Relaxed point defects in Bi6WO12 (R-3)

Each is one defect in a periodic cell, named by the atoms that it adds and removes. Nearby atoms may have rearranged, and its site needn't be the most stable one. Unless it was free, the lattice is the bulk crystal's, which may come from another functional.

One O vacancy (Bi24O47W4), relaxed in r2SCAN:
75
Lattice="5.2232 -9.0468 0 -15.6696 9.0468 0 5.2232 -3.0156 -12.47" pbc="T T T"
Bi -7.479 3.449 -12.424
Bi 1.467 -4.3 -12.332
Bi -4.483 0.858 -12.328
O 1.864 -6.403 -11.967
O -0.654 -4.212 -11.959
O -6.489 1.568 -11.962
O 5.667 -4.592 -11.416
O 3.701 -2.656 -11.421
O -4.159 -1.899 -11.413
O 6.864 -9.306 -10.454
O -0.949 -1.14 -10.482
O 4.786 -7.489 -10.449
O 1.186 -4.646 -9.864
O -4.623 1.175 -9.859
O -7.132 3.365 -9.818
W 5.258 -9.036 -9.377
Bi 2.206 -6.48 -9.403
Bi -0.749 -3.871 -9.395
Bi -6.773 1.334 -9.38
Bi 3.269 -2.478 -9.269
Bi -4.047 -1.423 -9.256
Bi -9.712 3.813 -9.339
O 3.994 -4.457 -8.865
O -3.379 -3.441 -8.836
O 6.438 -7.851 -8.301
O 0.49 -1.478 -8.267
O -1.445 0.455 -8.267
O 1.507 -6.436 -7.323
O -0.453 -4.489 -7.307
O -6.377 1.904 -7.303
O -4.04 -1.605 -6.719
O -9.815 4.18 -6.683
O -12.219 6.423 -6.743
Bi 3.752 -4.713 -6.295
Bi -3.007 -3.456 -6.319
W -0.011 -6.024 -6.215
Bi 0.781 -2.141 -6.204
Bi -2.213 0.404 -6.222
Bi -8.942 1.74 -6.196
Bi -5.967 -0.82 -6.138
O -1.223 -1.461 -5.8
O 4.594 -7.267 -5.739
O -8.522 -0.358 -5.743
O 1.086 -4.891 -5.142
O -4.812 1.468 -5.143
O -6.786 3.392 -5.125
O -3.724 -3.337 -4.21
O -11.564 4.945 -4.217
O -5.702 -1.378 -4.133
O 0.618 -1.801 -3.642
O -1.885 0.34 -3.645
O -9.196 1.45 -3.605
Bi 4.462 -6.923 -3.236
Bi -1.486 -1.745 -3.209
Bi -8.212 -0.429 -3.19
W -10.436 6.015 -3.064
Bi 1.479 -4.299 -3.042
Bi -4.46 0.862 -3.032
Bi -7.465 3.42 -3.033
O 1.884 -6.378 -2.651
O -0.646 -4.225 -2.631
O -6.47 1.565 -2.6
O -4.16 -1.854 -1.993
O -10.023 4.529 -2.007
O -12.031 6.412 -2.031
O -10.884 1.457 -1.157
O -1.098 -1.21 -1.121
O -8.864 -0.428 -1.086
O 1.245 -4.575 -0.528
O -4.582 1.214 -0.495
O -7.112 3.368 -0.485
Bi 2.249 -6.436 -0.068
Bi -0.761 -3.875 -0.069
W 0.003 -0.034 -0.059
Bi -6.699 1.29 -0.066
